Relaxed structures from a DFT study of one added water molecule (whole or as two hydroxyls) in amorphous In-Ga-Zn oxide (In:Ga:Zn = 10:1:1)

They can include metastable forms and reference structures, such as a clean host or a free molecule. Learned potentials proposed many of the starting structures, and made any amorphous part.

A periodic cell (Ga6H2In60O106Zn6), relaxed in r2SCAN:
180
Lattice="13.3438 0 0 0 13.3438 0 0 0 13.3438" pbc="T T T"
O 6.12 0.903 0.233
O 3.373 1.6 0.2
In 8.389 6.91 0.243
In 11.945 1.487 0.329
O 4.244 5.933 0.306
O 6.385 9.474 0.299
O 0.437 2.57 0.373
Ga 11.091 9.308 0.444
O 9.223 9.004 0.463
In 3.416 3.837 0.602
O 6.993 5.332 0.667
O 4.044 11.909 0.742
O 8.141 12.095 0.697
O 1.247 10.669 0.806
O 11.514 11.102 0.882
O 12.913 5.134 1.128
In 6.72 2.973 1.204
O 10.772 2.905 1.321
Ga 1.784 8.938 1.261
H 7.406 12.046 1.341
O 3.58 8.891 1.617
O 11.673 8.153 1.743
In 5.064 10.348 1.671
In 4.766 0.27 1.814
In 11.201 6.064 1.77
In 10.07 12.499 1.78
Zn 0.336 3.579 1.975
In 5.359 5.796 2.066
In 13.298 11.723 2.085
O 12.06 0.171 2.167
O 5.026 3.725 2.161
O 2.207 4.221 2.344
O 9.106 6.863 2.283
In 9.304 8.875 2.788
O 6.058 11.95 2.81
O 6.304 1.357 2.943
O 1.354 8.182 2.92
O 9.43 10.925 3.01
O 9.193 0.539 3.073
O 3.257 0.998 3.052
In 9.79 2.556 3.077
O 7.944 3.576 3.089
O 10.544 4.778 3.397
In 1.73 6.044 3.441
O 3.851 6.462 3.374
O 6.67 6.226 3.606
O 5.512 9.109 3.581
O 12.601 10.427 3.567
O 0.286 2.746 3.717
O 13.012 6.159 3.829
In 12.735 8.328 3.775
In 3.362 8.745 3.781
O 3.423 10.894 3.775
O 0.787 12.705 3.826
In 8.603 5.474 3.899
In 2.583 2.84 3.961
In 7.479 13.183 3.971
In 12.55 0.836 4.205
In 6.336 2.882 4.41
Ga 6.518 7.843 4.45
O 10.727 8.459 4.368
Zn 10.684 10.815 4.449
In 12.27 4.249 4.497
In 2.826 12.892 4.468
O 8.094 8.722 4.607
O 11.078 2.375 4.737
In 5.396 10.966 4.72
O 4.444 3.578 4.907
O 2.027 4.785 5.241
O 11.583 12.408 5.177
O 2.713 7.478 5.322
In 4.05 5.748 5.411
In 0.108 11.271 5.419
O 7.216 1.223 5.625
O 7.156 11.781 5.618
O 2.612 1.613 5.697
O 0.247 9.121 5.731
O 4.538 12.637 5.726
O 8.928 6.345 5.808
Ga 9.512 8.282 5.802
O 7.462 3.98 5.928
O 5.735 7.122 5.965
O 9.867 10.295 6.195
O 13.02 1.087 6.285
O 4.47 9.792 6.253
O 1.849 12.158 6.298
O 12.366 4.456 6.547
Zn 0.866 5.171 6.803
In 3.859 2.908 6.903
In 11.505 2.246 7.009
In 8.386 2.318 7.036
In 6.995 5.719 7.033
In 1.885 8.265 6.976
In 5.975 0.03 7.062
In 1.422 0.736 7.213
O 9.93 0.77 7.199
O 10.565 7.758 7.248
In 10.799 12.223 7.173
O 4.683 4.879 7.251
In 8.1 10.766 7.274
In 10.439 5.636 7.379
In 12.275 8.823 7.398
O 12.535 11.048 7.431
In 3.469 11.244 7.381
O 0.269 7.08 7.595
O 5.544 1.998 7.672
O 10.036 3.562 7.704
In 5.384 8.553 7.673
O 7.516 8.864 7.769
O 1.896 9.995 8.226
O 3.455 7.708 8.288
O 2.603 2.036 8.423
O 1.908 5.054 8.497
O 8.527 5.776 8.546
O 7.089 12.214 8.494
O 4.387 12.742 8.481
O 6.07 6.81 8.73
O 9.686 11.209 8.75
O 12.273 1.917 9.037
O 7.856 2.624 9.038
In 4.08 5.871 9.069
O 4.631 10.042 9.079
O 1.241 12.968 9.055
O 11.558 5.572 9.159
In 0.314 11.028 9.296
In 0.264 6.127 9.523
O 12.462 9.159 9.491
In 5.766 2.814 9.588
Ga 8.352 4.311 9.672
In 7.746 7.734 9.69
In 3.159 0.368 9.886
In 2.092 3.461 9.989
In 11.504 3.581 9.959
O 4.076 4.014 10.026
In 2.924 9.107 9.962
Zn 8.653 12.37 9.983
H 8.611 1.467 10.107
In 5.629 11.609 10.083
In 10.562 9.785 10.176
O 12.121 12.153 10.264
In 13.195 0.649 10.389
O 0.198 4.15 10.451
O 6.736 4.44 10.503
O 1.685 7.412 10.523
O 9.655 7.942 10.453
O 9.03 0.803 10.698
O 4.982 1.231 10.674
O 6.913 9.566 10.745
O 9.737 4.462 10.846
Zn 10.721 6.396 10.907
O 1.739 1.574 10.986
O 4.488 6.734 11.075
O 1.334 10.276 11.055
O 3.741 12.102 11.097
O 7.134 12.225 11.434
O 12.589 6.51 11.508
O 9.65 11.124 11.519
In 0.142 8.492 11.601
O 7.184 7.054 11.858
O 11.652 3.013 12.042
In 5.566 8.482 11.951
O 3.635 9.192 11.998
In 5.827 5.323 12.124
O 11.78 9.542 12.11
In 11.507 11.962 12.246
In 2.76 6.706 12.33
Ga 4.866 1.613 12.427
O 2.113 4.658 12.406
O 13.185 0.107 12.511
In 13.309 4.533 12.53
In 7.916 10.46 12.523
In 8.101 0.477 12.611
In 2.768 11.079 12.597
O 5.224 3.4 12.774
Zn 1.583 1.28 12.915
In 9.845 3.735 12.898
O 10.291 0.149 13.21
O 8.234 2.514 13.214
O 10.136 5.796 13.235
O 1.268 7.819 13.283

A periodic cell (Ga6H2In60O106Zn6), relaxed in HSE06:
180
Lattice="13.3438 0 0 0 13.3438 0 0 0 13.3438" pbc="T T T"
O 6.1 0.921 0.239
O 3.353 1.645 0.194
In 8.394 6.903 0.245
In 11.93 1.488 0.328
O 4.266 5.959 0.318
O 6.378 9.498 0.292
O 0.406 2.57 0.376
Ga 11.089 9.314 0.434
O 9.223 8.997 0.455
In 3.43 3.863 0.613
O 6.998 5.338 0.676
O 8.135 12.102 0.691
O 1.269 10.687 0.82
O 4.054 11.91 0.754
O 11.525 11.108 0.86
O 12.896 5.13 1.129
In 6.719 2.983 1.208
O 10.733 2.872 1.315
Ga 1.795 8.951 1.271
H 7.409 12.054 1.337
O 3.588 8.919 1.637
O 11.662 8.153 1.736
In 5.078 10.358 1.677
In 4.777 0.267 1.825
In 11.198 6.069 1.754
In 10.072 12.5 1.776
Zn 0.362 3.585 1.971
In 5.363 5.798 2.077
In 13.295 11.718 2.091
O 12.062 0.158 2.17
O 5.038 3.738 2.151
O 9.115 6.871 2.274
O 2.224 4.217 2.362
In 9.332 8.868 2.777
O 6.052 11.96 2.819
O 1.371 8.171 2.919
O 6.304 1.37 2.96
O 9.482 10.903 2.979
O 9.176 0.521 3.075
O 3.275 0.985 3.062
In 9.783 2.534 3.077
O 7.956 3.574 3.119
O 10.555 4.788 3.377
In 1.744 6.037 3.45
O 3.856 6.458 3.391
O 6.689 6.247 3.584
O 5.518 9.12 3.603
O 12.638 10.414 3.567
O 0.29 2.756 3.717
O 13.039 6.158 3.839
In 12.754 8.318 3.773
In 3.373 8.746 3.78
O 3.425 10.888 3.814
O 0.789 12.704 3.829
In 8.617 5.486 3.868
In 2.595 2.833 3.962
In 7.463 13.2 3.987
In 12.564 0.835 4.205
In 6.345 2.885 4.432
O 10.751 8.476 4.356
Zn 10.7 10.801 4.449
In 12.262 4.244 4.479
Ga 6.529 7.846 4.452
In 2.828 12.881 4.466
O 8.12 8.698 4.59
O 11.087 2.361 4.707
In 5.394 10.974 4.732
O 4.449 3.572 4.904
O 2.041 4.809 5.244
O 11.607 12.393 5.185
O 2.759 7.517 5.347
In 4.046 5.755 5.424
In 0.115 11.258 5.421
O 7.157 11.78 5.605
O 7.205 1.22 5.651
O 2.613 1.62 5.69
O 0.247 9.114 5.742
O 4.535 12.641 5.736
O 8.937 6.323 5.785
Ga 9.537 8.263 5.777
O 7.42 3.962 5.971
O 5.756 7.113 5.966
O 9.852 10.293 6.196
O 13.031 1.122 6.28
O 4.517 9.819 6.291
O 1.85 12.152 6.293
O 12.345 4.477 6.513
Zn 0.843 5.175 6.788
In 3.863 2.905 6.891
In 11.492 2.225 7.01
In 8.381 2.312 7.048
In 7.023 5.73 7.021
In 1.888 8.258 6.99
In 5.955 0.027 7.075
In 1.424 0.723 7.192
O 9.938 0.749 7.19
O 4.641 4.878 7.25
O 10.597 7.726 7.202
In 10.792 12.197 7.162
In 8.089 10.763 7.267
In 10.447 5.612 7.366
In 12.282 8.813 7.402
O 12.532 11.037 7.429
In 3.465 11.238 7.384
O 10.027 3.546 7.636
O 0.279 7.095 7.62
O 5.511 1.98 7.698
In 5.379 8.546 7.687
O 7.492 8.884 7.791
O 1.907 9.988 8.224
O 3.458 7.697 8.304
O 2.597 2.015 8.393
O 1.866 5.041 8.486
O 8.535 5.76 8.533
O 7.064 12.199 8.482
O 4.372 12.721 8.493
O 6.085 6.803 8.723
O 9.674 11.209 8.745
O 7.84 2.63 9.039
O 1.232 12.962 9.039
O 12.252 1.927 9.054
O 11.574 5.538 9.143
In 4.102 5.869 9.076
O 4.627 10.023 9.108
In 0.316 11.016 9.292
In 0.276 6.12 9.532
O 12.448 9.172 9.481
In 5.747 2.82 9.593
Ga 8.336 4.315 9.675
In 7.737 7.756 9.689
In 3.152 0.36 9.884
In 2.07 3.436 9.914
In 11.526 3.586 9.994
O 4.042 4.011 9.998
In 2.921 9.098 9.971
Zn 8.629 12.363 9.976
H 8.572 1.468 10.122
In 5.611 11.599 10.085
In 10.564 9.795 10.178
O 12.133 12.133 10.271
In 13.187 0.632 10.364
O 9.655 7.95 10.401
O 0.22 4.151 10.482
O 6.717 4.441 10.502
O 1.689 7.408 10.536
O 8.979 0.797 10.708
O 4.947 1.261 10.685
O 9.732 4.452 10.835
Zn 10.726 6.403 10.848
O 6.919 9.547 10.762
O 1.726 1.57 10.948
O 1.344 10.264 11.045
O 4.494 6.728 11.089
O 3.737 12.114 11.109
O 7.117 12.211 11.431
O 12.587 6.517 11.486
O 9.65 11.115 11.523
In 0.15 8.491 11.604
O 7.187 7.057 11.875
In 5.572 8.48 11.962
O 3.653 9.202 11.994
O 11.642 3.045 12.061
In 5.842 5.333 12.139
O 11.782 9.521 12.104
In 11.493 11.98 12.241
In 2.769 6.707 12.342
Ga 4.846 1.642 12.437
O 13.141 0.141 12.476
In 13.312 4.543 12.545
O 2.099 4.699 12.491
In 7.912 10.462 12.52
In 8.079 0.477 12.618
In 2.791 11.071 12.602
O 5.224 3.422 12.778
Zn 1.57 1.336 12.879
In 9.832 3.731 12.899
O 10.28 0.146 13.215
O 8.22 2.514 13.219
O 10.116 5.775 13.252
O 1.294 7.85 13.275

A periodic cell (Ga6H2In60O106Zn6), relaxed in r2SCAN:
180
Lattice="13.3438 0 0 0 13.3438 0 0 0 13.3438" pbc="T T T"
In 11.756 1.509 0.101
O 0.164 2.767 0.097
O 3.213 1.723 0.173
In 8.437 6.998 0.154
O 6.386 9.363 0.192
O 5.912 0.858 0.255
O 4.542 6.062 0.298
O 7.497 4.999 0.351
O 9.274 9.016 0.485
Ga 11.139 9.31 0.472
In 3.466 3.888 0.583
O 8.062 11.998 0.696
O 1.167 10.679 0.806
O 3.999 11.848 0.813
O 11.463 11.103 0.914
O 10.642 3.041 1.049
In 6.642 2.878 1.223
O 13.056 5.262 1.292
Ga 1.716 8.982 1.315
In 5.205 10.314 1.586
In 11.214 6.104 1.72
O 11.735 8.154 1.745
O 3.51 9.056 1.729
In 9.901 12.453 1.696
In 4.693 0.216 1.876
Zn 0.296 3.447 1.855
In 13.203 11.809 2.03
O 11.921 0.25 2.112
O 5.025 3.812 2.129
In 5.224 5.866 2.191
O 9.088 6.89 2.208
O 2.17 4.164 2.276
In 9.243 8.895 2.8
O 6.242 1.377 2.944
In 9.754 2.574 2.904
O 1.296 8.152 2.944
O 5.822 11.939 2.942
O 9.113 0.576 2.981
O 3.19 1.04 3.057
O 7.9 3.599 3.117
O 9.352 10.937 3.057
O 10.504 4.771 3.248
In 1.556 5.979 3.263
O 3.666 6.47 3.405
O 6.671 6.346 3.508
O 0.2 2.786 3.632
O 12.57 10.452 3.556
O 5.416 9.152 3.654
In 8.594 5.516 3.819
In 12.686 8.355 3.813
In 3.246 8.778 3.821
O 0.716 12.749 3.756
O 12.917 6.198 3.901
In 7.436 13.142 3.898
In 2.525 2.901 3.976
In 12.424 0.847 4.109
O 10.664 8.429 4.35
In 12.184 4.261 4.429
Zn 10.653 10.83 4.441
In 6.347 2.859 4.473
Ga 6.452 7.889 4.501
O 3.121 10.804 4.465
In 2.685 13.041 4.542
O 10.958 2.421 4.643
O 8.054 8.713 4.622
In 5.301 10.996 4.796
O 4.43 3.6 4.892
O 1.923 4.873 5.18
O 11.534 12.412 5.184
In 0.086 11.301 5.381
In 3.931 5.781 5.463
O 2.903 7.647 5.51
O 7.228 1.19 5.609
O 7.129 11.809 5.612
O 2.484 1.722 5.722
O 4.463 12.781 5.717
O 8.902 6.293 5.778
Ga 9.473 8.255 5.815
O 0.227 9.137 5.756
O 5.726 7.083 5.987
O 12.97 1.19 6.09
O 7.422 3.911 6.052
O 9.849 10.261 6.191
O 1.659 12.377 6.345
O 12.249 4.498 6.487
O 4.894 10.098 6.666
Zn 0.768 5.205 6.771
In 11.496 2.285 6.942
In 3.874 2.866 6.893
In 7.052 5.72 7.034
In 8.386 2.244 7.066
In 1.846 8.29 7.066
In 3.322 11.381 7.136
In 5.982 13.321 7.055
O 10.568 7.707 7.227
In 10.762 12.183 7.172
O 9.977 0.774 7.262
In 1.188 0.944 7.321
O 4.552 4.863 7.266
In 8.045 10.704 7.251
In 10.486 5.601 7.428
In 12.226 8.853 7.404
O 12.527 11.053 7.426
O 0.235 7.091 7.629
O 5.55 1.946 7.693
O 7.618 8.746 7.733
In 5.441 8.501 7.804
O 10.048 3.511 7.858
O 2.003 10.074 8.235
O 3.472 7.721 8.345
O 2.652 1.989 8.43
O 1.767 4.996 8.495
O 7.088 12.178 8.491
O 4.348 12.596 8.5
O 8.599 5.693 8.588
O 12.773 2.079 8.718
O 6.142 6.721 8.741
O 9.679 11.143 8.729
O 7.887 2.457 9.101
In 4.09 5.854 9.105
O 1.185 13 9.072
O 11.604 5.494 9.232
In 0.316 11.071 9.291
O 12.498 9.188 9.491
In 5.741 2.773 9.612
In 0.281 6.14 9.573
Ga 8.462 4.171 9.663
In 7.91 7.648 9.669
O 4.952 9.667 9.664
In 3.089 0.307 9.88
In 2.016 3.403 9.921
In 11.633 3.471 9.908
H 8.626 1.456 10.009
O 4.025 3.982 10.023
In 2.94 9.142 10.001
Zn 8.639 12.192 10.022
In 5.572 11.669 10.055
In 10.571 9.733 10.207
O 12.139 12.176 10.285
In 13.098 0.724 10.421
O 9.819 7.826 10.427
O 6.817 4.343 10.479
O 1.725 7.438 10.546
O 9.067 0.79 10.649
O 4.911 1.195 10.68
O 0.193 4.158 10.686
O 7.377 9.496 10.77
H 9.996 1.132 10.871
O 9.814 4.259 10.936
O 1.701 1.567 10.979
Zn 10.782 6.285 11.043
O 4.584 6.723 11.041
O 1.367 10.296 11.053
O 3.708 12.063 11.125
O 11.464 1.852 11.247
O 7.122 12.231 11.36
O 9.71 11.126 11.496
O 12.663 6.582 11.554
In 0.205 8.544 11.624
In 5.661 8.597 11.629
O 7.227 7.021 11.805
In 5.943 5.305 12.091
O 3.64 9.104 12.119
O 11.825 9.558 12.139
In 11.553 11.941 12.265
Ga 4.723 1.622 12.425
In 2.974 6.941 12.407
O 2.263 4.927 12.545
In 8.003 10.46 12.608
O 13.24 0.031 12.698
In 0.193 4.919 12.653
In 2.754 11.05 12.652
In 7.929 0.291 12.761
O 5.22 3.397 12.751
Zn 1.429 1.342 12.915
In 9.308 3.957 12.991
O 10.231 0.084 13.14
O 10.243 5.91 13.12
O 8.144 2.28 13.273
O 1.292 7.824 13.331

A periodic cell (Ga6H2In60O106Zn6), relaxed in HSE06:
180
Lattice="13.3438 0 0 0 13.3438 0 0 0 13.3438" pbc="T T T"
In 11.751 1.506 0.097
O 0.138 2.775 0.108
In 8.46 6.982 0.139
O 3.18 1.776 0.152
O 6.377 9.402 0.197
O 5.881 0.874 0.271
O 7.525 4.989 0.333
O 4.572 6.094 0.308
O 9.278 9.003 0.464
Ga 11.14 9.315 0.46
In 3.466 3.903 0.596
O 8.075 12.001 0.681
O 1.201 10.695 0.83
O 4.019 11.84 0.818
O 11.479 11.104 0.894
O 10.599 3.002 1.043
In 6.634 2.874 1.229
O 13.022 5.256 1.263
Ga 1.739 8.992 1.329
In 5.203 10.315 1.609
In 11.209 6.106 1.695
O 11.716 8.153 1.74
O 3.53 9.044 1.747
In 9.904 12.451 1.694
In 4.715 0.194 1.896
Zn 0.314 3.476 1.856
In 13.203 11.796 2.045
O 11.926 0.226 2.129
O 5.035 3.829 2.116
In 5.215 5.872 2.203
O 9.101 6.885 2.185
O 2.184 4.177 2.305
In 9.279 8.875 2.782
In 9.748 2.551 2.906
O 1.319 8.146 2.95
O 9.096 0.556 2.987
O 6.247 1.391 2.963
O 9.41 10.9 3.018
O 5.838 11.945 2.959
O 3.213 1.015 3.064
O 7.915 3.596 3.142
O 10.516 4.783 3.231
In 1.592 5.979 3.323
O 3.689 6.467 3.438
O 6.694 6.361 3.47
O 0.21 2.793 3.63
O 12.601 10.436 3.559
O 5.43 9.157 3.676
In 8.607 5.521 3.789
In 12.711 8.343 3.807
In 3.264 8.784 3.833
O 0.716 12.743 3.766
O 12.952 6.19 3.905
In 7.423 13.164 3.926
In 2.539 2.883 3.973
In 12.443 0.846 4.112
O 10.695 8.433 4.333
In 12.18 4.257 4.409
O 3.159 10.827 4.368
Zn 10.663 10.818 4.44
In 6.355 2.866 4.495
Ga 6.472 7.882 4.491
In 2.696 13.005 4.528
O 10.977 2.409 4.605
O 8.086 8.681 4.595
In 5.298 10.998 4.81
O 4.437 3.585 4.896
O 1.944 4.87 5.197
O 11.549 12.396 5.192
In 0.081 11.287 5.386
In 3.933 5.785 5.488
O 2.897 7.65 5.511
O 7.217 1.194 5.639
O 7.12 11.806 5.616
O 2.494 1.705 5.707
O 8.912 6.282 5.752
Ga 9.51 8.247 5.782
O 0.23 9.134 5.766
O 4.454 12.757 5.754
O 5.75 7.069 5.977
O 12.973 1.201 6.099
O 7.385 3.909 6.086
O 9.835 10.252 6.188
O 1.675 12.339 6.329
O 12.232 4.507 6.456
O 4.817 10.057 6.641
Zn 0.747 5.192 6.763
In 11.497 2.281 6.949
In 3.861 2.862 6.886
In 7.103 5.748 7.015
In 8.39 2.255 7.074
In 1.859 8.284 7.076
In 5.968 13.326 7.073
O 9.983 0.768 7.242
O 10.597 7.687 7.188
In 3.324 11.384 7.179
In 10.767 12.18 7.166
In 1.206 0.902 7.287
O 4.485 4.857 7.274
In 8.053 10.713 7.254
In 10.496 5.59 7.43
In 12.241 8.844 7.41
O 12.524 11.048 7.429
O 5.508 1.933 7.714
O 0.248 7.113 7.654
O 10.032 3.513 7.783
In 5.43 8.51 7.809
O 7.578 8.785 7.767
O 2.006 10.059 8.244
O 2.629 1.97 8.402
O 3.48 7.702 8.358
O 1.688 4.966 8.485
O 7.062 12.164 8.483
O 4.338 12.595 8.529
O 8.605 5.696 8.586
O 12.725 2.09 8.738
O 6.157 6.726 8.72
O 9.678 11.158 8.721
O 7.868 2.48 9.095
In 4.146 5.857 9.12
O 1.178 12.994 9.054
O 11.604 5.473 9.235
In 0.317 11.066 9.294
O 12.485 9.207 9.483
In 5.712 2.78 9.612
In 0.283 6.138 9.578
Ga 8.428 4.187 9.669
In 7.894 7.676 9.675
O 4.936 9.677 9.664
In 3.073 0.31 9.888
In 1.984 3.388 9.864
In 11.639 3.475 9.944
H 8.615 1.466 10.013
O 3.983 3.983 9.993
In 2.941 9.126 10.007
Zn 8.631 12.198 10.022
In 5.56 11.665 10.069
In 10.579 9.744 10.21
O 12.153 12.17 10.297
In 13.076 0.722 10.408
O 9.81 7.843 10.391
O 6.774 4.357 10.465
O 9.055 0.802 10.642
O 1.728 7.436 10.557
O 4.873 1.231 10.695
O 0.199 4.159 10.707
O 7.354 9.492 10.796
H 9.978 1.142 10.866
O 1.672 1.569 10.943
O 9.789 4.241 10.929
Zn 10.783 6.306 11.026
O 1.38 10.287 11.048
O 4.597 6.726 11.057
O 3.705 12.084 11.143
O 11.454 1.853 11.253
O 7.113 12.241 11.356
O 12.671 6.589 11.539
O 9.711 11.119 11.493
In 0.219 8.547 11.63
In 5.661 8.597 11.663
O 7.23 7.027 11.818
In 5.958 5.312 12.113
O 3.649 9.107 12.119
O 11.833 9.543 12.131
In 11.545 11.956 12.265
Ga 4.7 1.65 12.439
In 2.985 6.95 12.419
O 2.258 4.972 12.617
In 8.005 10.46 12.612
O 13.218 0.048 12.677
In 0.198 4.929 12.651
In 2.773 11.046 12.657
In 7.907 0.288 12.771
O 5.213 3.419 12.76
Zn 1.402 1.381 12.883
In 9.302 3.935 12.983
O 10.232 0.082 13.149
O 10.245 5.892 13.102
O 8.111 2.272 13.266
O 1.314 7.86 13.328
